Relaxed structures: amorphous Hf74Zr14Nb12 oxide

A learned potential made each cell by melting and quenching, and DFT then relaxed it at 0 K.

A cell of the glass, with its volume free (Hf24Nb4O68Zr5), relaxed in r2SCAN+rVV10:
101
Lattice="10.7337 0 0 0 10.7337 0 0 0 10.7337" pbc="T T T"
O 5.438 6.525 0.053
Hf 7.104 5.303 0.162
O 3.116 5.091 0.281
Zr 1.691 3.586 0.38
O 5.594 3.854 0.554
O 1.722 0.416 0.747
Hf 4.501 8.247 0.813
O 7.898 1.128 0.915
O 9.658 8.897 0.882
O 10.508 2.808 0.982
Hf 10.248 6.774 1.09
Hf 3.686 0.635 1.185
O 3.238 2.609 1.208
Zr 8.022 9.904 1.48
Hf 6.438 2.32 1.723
O 8.095 3.734 1.728
Zr 0.727 9.891 1.82
Hf 4.403 5.025 1.863
O 1.031 7.798 1.963
O 3.209 9.466 2.101
O 6.396 5.722 2.183
O 6.236 8.637 2.184
O 9.897 0.217 2.373
O 3.881 6.987 2.36
O 5.411 0.66 2.488
O 10.633 5.107 2.575
Nb 9.707 3.517 2.701
O 8.87 6.964 2.846
O 3.14 4.551 3.262
O 5.628 3.392 3.357
Hf 2.437 7.966 3.421
Zr 6.841 7.137 3.512
O 7.994 9.849 3.462
O 7.626 1.713 3.579
O 2.886 1.727 3.89
O 10.613 2.219 3.859
O 1.233 9.653 3.93
Hf 6.214 10.563 4.203
Hf 9.216 0.579 4.261
O 8.793 4.252 4.308
O 1.159 6.641 4.446
Hf 9.848 6.233 4.498
Hf 3.916 3.351 4.583
O 5.386 6.466 4.951
O 6.528 8.671 5.039
Hf 7.094 3.073 5.076
O 4.455 9.956 5.054
Hf 1.44 1.451 5.205
O 9.858 8.18 5.251
O 7.947 6.51 5.406
O 5.689 1.387 5.49
O 2.87 8.018 5.483
O 10.568 0.271 5.732
O 7.971 10.485 5.777
O 5.467 3.947 5.925
O 2.732 4.432 5.887
O 8.716 2.086 5.953
Hf 4.855 8.122 6.138
Hf 0.727 9.153 6.096
O 10.606 5.334 6.309
Hf 2.129 6.246 6.268
O 3.184 2.147 6.352
O 2.268 10.617 6.437
O 0.698 2.821 6.505
Hf 8.158 8.391 6.463
Nb 4.176 0.47 6.568
O 7.82 4.216 6.75
Hf 6.329 5.605 6.787
Nb 9.694 3.7 6.968
O 4.08 6.476 7.283
O 6.445 7.521 7.321
O 0.994 7.564 7.364
Hf 8.831 0.537 7.51
O 9.958 9.506 7.546
O 4.818 9.655 7.616
Hf 2.368 3.421 7.759
O 9.095 7.194 8.062
O 7.584 9.614 8.103
O 4.768 1.308 8.205
O 1.852 5.374 8.248
O 9.719 2.215 8.282
O 7.21 1.355 8.625
O 9.79 4.625 8.612
Nb 0.043 6.297 8.686
O 4.026 3.807 8.76
O 6.128 5.111 8.839
Hf 5.969 10.492 9.194
Hf 5.808 2.905 9.266
Hf 4.039 5.957 9.34
O 1.485 2.747 9.402
Hf 9.037 8.797 9.484
O 9.419 0.102 9.682
O 0.089 7.747 9.899
O 7.716 3.462 9.988
O 3.338 7.646 10.042
Zr 9.175 2.064 10.268
O 7.15 9.292 10.465
O 0.411 5.406 10.607
O 4.49 10.029 10.574
O 5.487 1.489 10.703
O 8.522 6.662 10.722

A cell of the glass, with its volume free (Hf24Nb4O66Zr4), relaxed in r2SCAN+rVV10:
98
Lattice="10.6281 0 0 0 10.6281 0 0 0 10.6281" pbc="T T T"
O 1.295 1.399 0.016
O 3.85 1.584 0.214
Hf 3.951 5.107 0.363
O 5.875 10.352 0.596
O 9.587 0.009 0.665
O 8.635 2.625 0.654
Nb 9.942 8.851 0.684
O 1.219 8.719 0.773
Zr 2.459 10.462 0.783
O 2.032 5.916 0.954
O 9.822 6.695 0.964
O 3.789 8.798 1.093
Nb 5.722 8.518 1.194
O 0.305 3.852 1.27
O 5.63 4.076 1.259
Hf 10.491 1.82 1.51
O 4.727 6.654 1.6
O 2.967 3.778 1.711
Hf 4.325 2.378 2.091
Hf 2.64 7.482 2.105
O 3.57 0.403 2.276
Hf 7.615 2.968 2.345
O 7.884 5.027 2.345
O 7.104 7.518 2.307
O 0.812 0.21 2.454
O 9.542 8.641 2.63
O 6.115 1.784 2.79
Hf 6.04 5.644 2.767
Zr 1.484 4.6 3.015
Hf 9.334 6.458 2.962
O 9.203 1.842 3.097
O 5.447 9.097 3.237
O 0.808 6.776 3.276
O 3.114 6.128 3.542
O 0.995 2.671 3.626
O 4.993 4.085 3.684
O 2.586 8.837 3.712
O 10.08 4.729 3.759
O 3.793 1.854 4.041
Hf 10.321 10.105 4.037
Hf 4.037 10.341 4.086
Hf 7.094 8.471 4.312
O 7.581 3.292 4.363
O 8.337 10.049 4.563
O 5.987 6.423 4.657
O 8.399 6.93 4.702
Hf 9.602 3.059 4.845
Hf 5.711 2.514 4.936
O 2.274 4.336 4.95
O 5.822 0.38 5.039
Hf 1.803 7.398 5.065
O 0.414 0.864 5.34
Hf 4.121 5.15 5.287
Zr 2.129 2.268 5.409
O 0.307 8.775 5.454
O 3.051 0.114 5.805
O 3.663 7.075 5.784
O 8.71 1.502 6.019
O 5.964 4.354 6.071
O 4.015 2.975 6.158
O 6.754 8.886 6.235
Nb 7.282 0.242 6.383
O 0.388 3.195 6.376
O 8.91 4.534 6.376
Hf 7.364 5.834 6.362
O 0.633 6.357 6.373
O 6.404 1.914 6.885
Hf 10.246 0.939 7.314
O 3.942 5.143 7.381
O 8.738 7.125 7.409
O 2.334 8.278 7.421
O 8.754 9.989 7.432
Hf 10.581 4.849 7.531
Hf 10.606 8.045 7.628
O 1.649 1.553 7.687
O 6.08 7.001 7.688
Zr 2.589 10.271 7.704
Hf 5.211 3.428 7.867
Hf 4.047 7.014 7.863
O 0.599 9.953 8.159
O 4.07 1.515 8.292
O 6.298 10.227 8.339
O 6.861 4.477 8.387
Hf 7.446 8.414 8.377
O 9.385 2.118 8.587
O 0.545 6.606 8.878
O 1.262 4.057 9.054
O 9.398 4.785 9.297
Hf 2.438 2.474 9.354
Hf 8.108 3.267 9.429
O 3.98 3.805 9.515
O 3.461 10.05 9.524
Nb 5.273 0.628 9.622
O 6.29 2.18 9.587
O 9.227 8.492 9.573
O 3.836 6.613 9.736
O 6.522 8.036 10.226
Hf 0.295 5.394 10.514

A cell of the glass, with its volume free (Hf24Nb4O68Zr5), relaxed in r2SCAN+rVV10:
101
Lattice="10.7395 0 0 0 10.7395 0 0 0 10.7395" pbc="T T T"
O 6.292 10.456 0.153
O 8.731 1.305 0.497
O 4.572 1.875 0.529
O 0.443 3.104 0.609
O 6.632 7.048 0.637
Zr 2.335 2.097 0.734
Hf 8.784 7.722 0.749
Nb 0.277 10.075 0.677
O 1.768 9.048 0.904
O 5.074 4.42 1.118
O 4.612 8.818 1.102
Hf 6.927 5.098 1.313
O 8.852 4.011 1.58
O 0.192 5.719 1.623
O 2.629 6.687 1.629
O 0.496 0.925 1.657
O 9.619 9.338 1.678
Hf 5.029 0.029 1.824
Nb 9.641 2.195 1.817
O 3.045 0.761 2.115
O 2.677 3.549 2.169
O 8.396 6.906 2.622
Hf 4.065 7.677 2.808
Hf 4.652 3.494 2.854
Hf 1.799 5.257 2.891
O 5.653 1.71 3.027
O 6.629 10.094 3.013
Hf 9.547 5.259 3.144
O 8.596 1.765 3.229
O 6.633 4.443 3.215
O 3.937 5.454 3.343
O 4.002 9.6 3.35
O 0.078 3.563 3.351
O 5.87 7.318 3.443
Hf 2.451 0.004 4.017
Hf 7.343 8.452 4.005
O 0.578 0.922 4.193
O 0.22 6.168 4.25
Hf 7.066 0.985 4.361
O 2.936 1.855 4.711
O 2.996 7.332 4.671
O 8.512 10.246 4.734
O 2.097 4.409 4.799
O 1.036 9.336 4.759
O 8.734 4.966 4.922
Hf 0.962 2.71 5.03
O 4.888 3.648 5.006
Hf 6.81 4.449 5.328
Hf 3.671 5.484 5.367
O 8.375 7.481 5.509
O 7.532 2.593 5.616
Hf 10.298 10.485 5.582
O 6.313 9.035 5.737
O 5.481 0.935 5.771
O 3.189 10.035 5.771
Hf 9.94 6.19 6.094
O 10.2 1.756 6.171
O 5.524 5.939 6.186
Hf 2.208 8.322 6.319
Hf 4.126 2.338 6.491
O 0.245 7.802 6.631
O 0.117 4.428 6.74
O 2.088 2.482 6.893
Hf 4.899 10.064 6.876
O 2.537 6.263 7.067
O 3.731 4.284 7.241
O 7.644 4.536 7.215
Zr 7.537 8.317 7.24
O 4.112 8.259 7.276
O 0.814 10.393 7.331
Zr 9.038 2.909 7.385
O 9.021 9.649 7.401
O 3.535 0.714 7.835
Hf 1.797 4.258 8.02
Hf 4.483 6.371 8.019
O 9.028 6.854 7.997
Nb 1.651 1.018 8.316
O 5.372 2.432 8.307
O 8.136 1.507 8.353
O 6.261 9.759 8.397
O 6.412 7.139 8.54
Zr 10.42 8.524 8.516
O 0.554 2.543 8.673
O 1.685 8.366 8.714
O 9.289 4.152 9.04
Hf 7.521 5.338 9.007
O 5.405 5.022 9.162
O 1.299 5.515 9.622
Zr 7.966 0.103 9.692
O 3.027 3.297 9.701
O 10.127 10.31 9.732
O 3.985 7.326 9.787
Nb 5.074 3.199 9.92
O 8.027 8.729 9.923
O 1.865 0.552 10.123
Hf 5.784 8.481 10.226
O 6.985 3.782 10.408
Hf 2.061 7.371 10.476
O 10.577 7.713 10.451
Hf 10.412 4.741 10.6
O 8.638 5.854 10.716

A cell of the glass, with its volume free (Hf25Nb4O68Zr4), relaxed in r2SCAN+rVV10:
101
Lattice="10.8482 0 0 0 10.8482 0 0 0 10.8482" pbc="T T T"
O 3.994 2.083 0.096
O 2.654 7.618 0.166
Nb 1.175 8.937 0.259
O 1.955 5.021 0.373
O 2.513 10.297 0.441
O 0.607 2.693 0.642
Hf 4.393 0.064 0.65
Hf 5.63 7.36 0.711
Zr 8.949 7.242 1.089
O 4.377 5.594 1.244
O 6.546 10.644 1.25
Zr 10.815 4.586 1.447
O 0.476 7.393 1.544
O 8.559 1.074 1.739
O 0.306 10.008 1.683
Hf 10.686 1.224 1.871
Hf 2.584 6.588 2.005
O 6.979 6.688 2.084
O 4.341 7.896 2.178
O 9.257 5.634 2.372
O 9.966 3.073 2.57
O 8.956 8.755 2.578
O 4.063 0.073 2.665
O 6.93 3.937 2.827
O 1.297 5.133 2.85
Hf 4.989 4.598 2.902
O 1.378 1.33 3.033
Hf 7.705 10.424 3.037
O 3.846 3.093 3.135
O 2.136 8.267 3.27
Hf 0.146 8.66 3.256
Hf 8.33 2.628 3.624
Hf 4.033 9.121 3.709
O 9.588 0.633 3.783
O 6.832 1.269 3.796
Hf 7.748 5.761 3.767
O 6.107 9.382 3.819
Hf 3.094 1.445 3.957
O 3.343 5.894 3.965
O 10.637 6.813 4.184
O 5.795 5.536 4.51
O 8.619 4.279 4.826
Hf 1.362 5.489 4.835
O 3.031 10.33 4.967
O 7.983 7.333 5.15
O 10.47 9.305 5.106
O 4.643 1.499 5.415
O 4.645 8.006 5.413
O 7.877 10.241 5.407
O 0.477 3.892 5.61
O 8.463 1.985 5.705
Hf 6.556 8.674 5.735
Hf 9.79 0.252 5.844
O 2.161 1.79 5.826
Zr 6.48 1.051 5.851
Hf 4.278 6.083 5.922
Hf 9.916 7.465 5.926
O 1.305 7.173 6.108
O 2.819 4.699 6.191
Hf 9.518 3.626 6.633
Hf 3.298 0.287 6.758
O 9.734 5.689 6.756
O 5.503 10.307 6.768
O 5.936 5.714 7.02
O 10.553 1.779 7.087
O 1.277 10.383 7.07
Hf 1.801 3.208 7.223
O 6.473 2.029 7.63
O 3.468 6.906 7.735
Hf 1.766 8.333 7.694
O 6.896 8.353 7.726
O 9.378 10.323 7.728
O 3.778 2.093 7.852
O 10.277 7.936 7.87
O 3.478 9.467 8.041
O 8.082 4.121 8.056
O 0.149 4.094 8.229
Nb 6.806 5.378 8.568
Hf 0.14 0.458 8.654
Hf 10.351 5.903 8.778
Hf 5.4 9.366 8.754
O 2.832 4.238 8.897
O 8.322 6.564 8.905
O 1.54 1.865 8.996
Nb 5.277 2.275 8.982
O 1.31 6.788 9.042
Hf 8.619 8.662 8.999
O 1.012 9.541 9.341
O 5.638 4.107 9.419
O 5.052 0.388 9.472
O 7.36 10.218 9.457
Hf 3.183 6.077 9.581
O 5.294 6.619 9.679
O 9.784 0.682 10.344
O 6.975 2.123 10.33
Zr 2.303 3.048 10.486
O 9.952 8.486 10.544
O 9.902 5.575 10.739
O 4.921 9.086 10.688
Nb 7.841 0.651 10.797
O 7.453 7.975 10.77

A cell of the glass, with its volume free (Hf24Nb4O68Zr5), relaxed in r2SCAN+rVV10:
101
Lattice="10.9888 0 0 0 10.9888 0 0 0 10.9888" pbc="T T T"
Zr 9.473 10.499 0.144
O 0.642 0.557 0.168
O 9.133 3.734 0.639
Hf 10.75 2.461 0.665
Nb 2.362 4.853 0.663
Hf 6.096 5.949 0.747
Hf 5.758 0.206 0.773
O 4.494 1.835 0.757
O 0.395 5.648 0.764
Hf 2.634 0.98 0.874
O 8.206 6.22 0.872
O 4.96 7.545 0.937
Nb 0.786 7.684 0.855
O 3.811 10.348 0.927
O 10.706 9.196 1.012
O 1.839 2.894 1.248
O 4.137 5.145 1.262
O 7.702 10.551 1.312
Hf 9.671 5.27 1.912
O 1.94 7.838 2.204
O 9.804 1.062 2.369
O 10.289 7.139 2.485
O 10.809 3.541 2.639
O 2.16 4.905 2.623
O 1.725 0.861 2.756
O 6.024 5.718 2.807
O 5.834 0.311 2.92
O 3.897 2.938 3.22
O 3.965 9.038 3.199
Hf 7.972 -0.001 3.313
Hf 4.093 5.04 3.396
O 9.557 9.626 3.416
O 7.428 2.048 3.488
Hf 1.786 2.962 3.456
O 8.582 4.633 3.483
Hf 0.11 0.119 3.73
Hf 9.326 2.712 3.842
Nb 5.428 2.057 4.147
Nb 10.29 7.979 4.278
Hf 2.54 8.129 4.275
O 0.891 9.384 4.397
Hf 4.94 10.002 4.499
Zr 7.08 5.641 4.558
O 3.697 6.524 4.649
O 0.797 6.829 4.634
O 4.128 0.807 4.701
O 0.477 1.913 4.714
O 5.457 4.145 4.745
O 8.569 7.143 4.654
O 7.019 9.838 4.722
O 9.361 0.77 4.93
O 2.28 4.126 5.022
O 6.129 7.228 5.389
O 9.456 3.364 5.661
O 3.666 9.078 5.723
O 6.045 2.006 5.862
Hf 7.653 8.477 6.118
O 9.79 8.79 6.052
Hf 1.299 5.408 6.258
O 7.386 4.822 6.427
Zr 10.389 1.818 6.719
Hf 4.414 7.348 6.738
O 10.44 5.993 6.766
O 2.31 7.126 6.752
Hf 5.526 3.744 6.933
O 0.48 3.565 7.102
O 4.741 5.51 7.245
Hf 9.186 4.586 7.281
O 5.888 8.713 7.273
O 8.101 9.832 7.684
O 1.052 1.225 7.782
O 3.966 2.913 8.032
O 8.357 7.35 7.952
O 1.036 9.126 7.993
O 9.124 2.556 8.112
Zr 9.953 8.853 8.111
O 1.841 5.253 8.296
Hf 1.909 3.138 8.604
O 6.496 3.2 8.553
Hf 1.83 7.306 8.758
O 3.796 7.936 8.819
Zr 6.804 8.857 9.024
O 8.746 4.84 9.246
O 10.259 10.58 9.17
Hf 1.264 10.793 9.225
O 10.73 7.342 9.569
O 2.752 1.147 9.791
Hf 4.953 2.803 9.932
Hf 8.046 2.945 9.932
Hf 8.723 6.691 9.924
O 6.682 6.994 9.939
O 0.543 3.256 10.038
O 8.616 8.881 10.12
O 3.193 3.9 10.229
O 5.542 9.797 10.25
O 6.558 1.45 10.379
O 1.83 9.006 10.448
O 9.223 1.464 10.679
O 2.393 6.68 10.767
Hf 3.87 8.614 10.803
O 6.234 4.119 10.851

A cell of the glass, with its volume free (Hf24Nb4O66Zr4), relaxed in r2SCAN+rVV10:
98
Lattice="10.77 0 0 0 10.77 0 0 0 10.77" pbc="T T T"
O 4.965 2.8 0.01
Zr 5.424 7.078 0.217
Zr 1.494 0.137 0.397
O 8.613 2.238 0.395
Zr 6.948 3.591 0.418
O 0.816 8.866 0.516
Nb 3.071 2.878 0.643
O 8.772 4.784 0.605
O 3.187 6.455 0.572
O 7.469 10.584 0.566
O 7.417 7.743 0.724
O 0.791 3.983 1.097
O 6.341 5.467 1.115
Hf 1.3 6.095 1.403
O 10.507 0.161 1.504
O 4.842 8.401 1.545
Hf 8.314 6.323 1.767
O 10.214 7.05 1.807
Hf 8.581 0.692 1.894
O 1.85 1.83 1.974
O 3.645 4.032 2.008
O 2.413 10.064 2.083
O 6.845 3.055 2.386
Hf 0.224 9.026 2.483
O 1.761 7.577 2.818
O 9.033 9.545 2.825
Hf 3.544 8.526 2.91
O 4.423 1.603 3.036
O 9.379 2.312 3.051
Hf 0.518 3.139 3.132
O 0.924 5.085 3.177
O 7.189 7.737 3.442
O 7.252 0.119 3.542
Hf 4.953 3.53 3.471
O 8.759 5.381 3.531
Hf 2.609 0.743 3.714
O 6.397 4.983 3.991
O 0.896 10.274 4.042
Hf 8.068 3.527 4.138
O 4.041 10.004 4.123
O 4.444 7.165 4.311
O 10.126 7.996 4.439
Nb 8.006 9.236 4.425
O 1.777 2.432 4.49
Hf 5.517 0.638 4.588
Hf 10.556 5.969 4.607
O 6.308 2.468 4.783
O 10.167 3.8 4.847
Nb 6.214 6.621 4.821
O 3.853 4.36 4.954
O 3.794 1.306 5.542
O 1.52 5.955 5.496
Hf 0.363 9.265 5.726
O 6.431 9.872 5.67
O 7.635 7.539 5.847
O 9.154 10.12 5.809
O 2.2 8.387 5.882
Hf 3.291 6.5 6.017
Zr 3.041 3.067 6.348
O 7.947 3.735 6.291
O 5.53 5.841 6.393
O 9.786 5.791 6.506
O 1.36 10.715 6.749
Hf 9.97 3.756 6.932
O 1.105 3.094 7.035
O 4.38 8.138 7.022
O 4.916 3.093 7.415
O 9.801 1.722 7.459
O 2.977 5.165 7.545
O 10.622 8.287 7.462
Hf 6.52 4.366 7.58
Hf 8.772 7.129 7.637
Hf 2.764 9.379 7.611
Hf 8.565 0.182 7.684
Hf 5.825 9.314 7.654
O 7.829 8.98 7.938
O 6.653 0.566 8.192
Hf 1.02 1.359 8.179
O 2.948 1.885 8.164
O 4.312 10.517 8.207
O 7.444 5.92 8.368
O 2.362 7.679 8.667
O 9.917 4.219 8.836
Hf 4.897 1.719 8.901
O 6.775 3.17 9.159
O 1.547 10.156 9.182
O 9.464 10.34 9.287
Nb 2.874 5.826 9.363
O 4.737 5.946 9.38
Hf 0.442 8.175 9.46
O 9.298 7.599 9.611
O 5.946 8.568 9.566
O 2.606 4.01 9.987
O 0.623 1.818 10.115
O 0.924 6.249 10.135
Hf 7.874 9.111 10.124
Hf 10.123 3.423 10.566
O 3.285 1.098 10.652
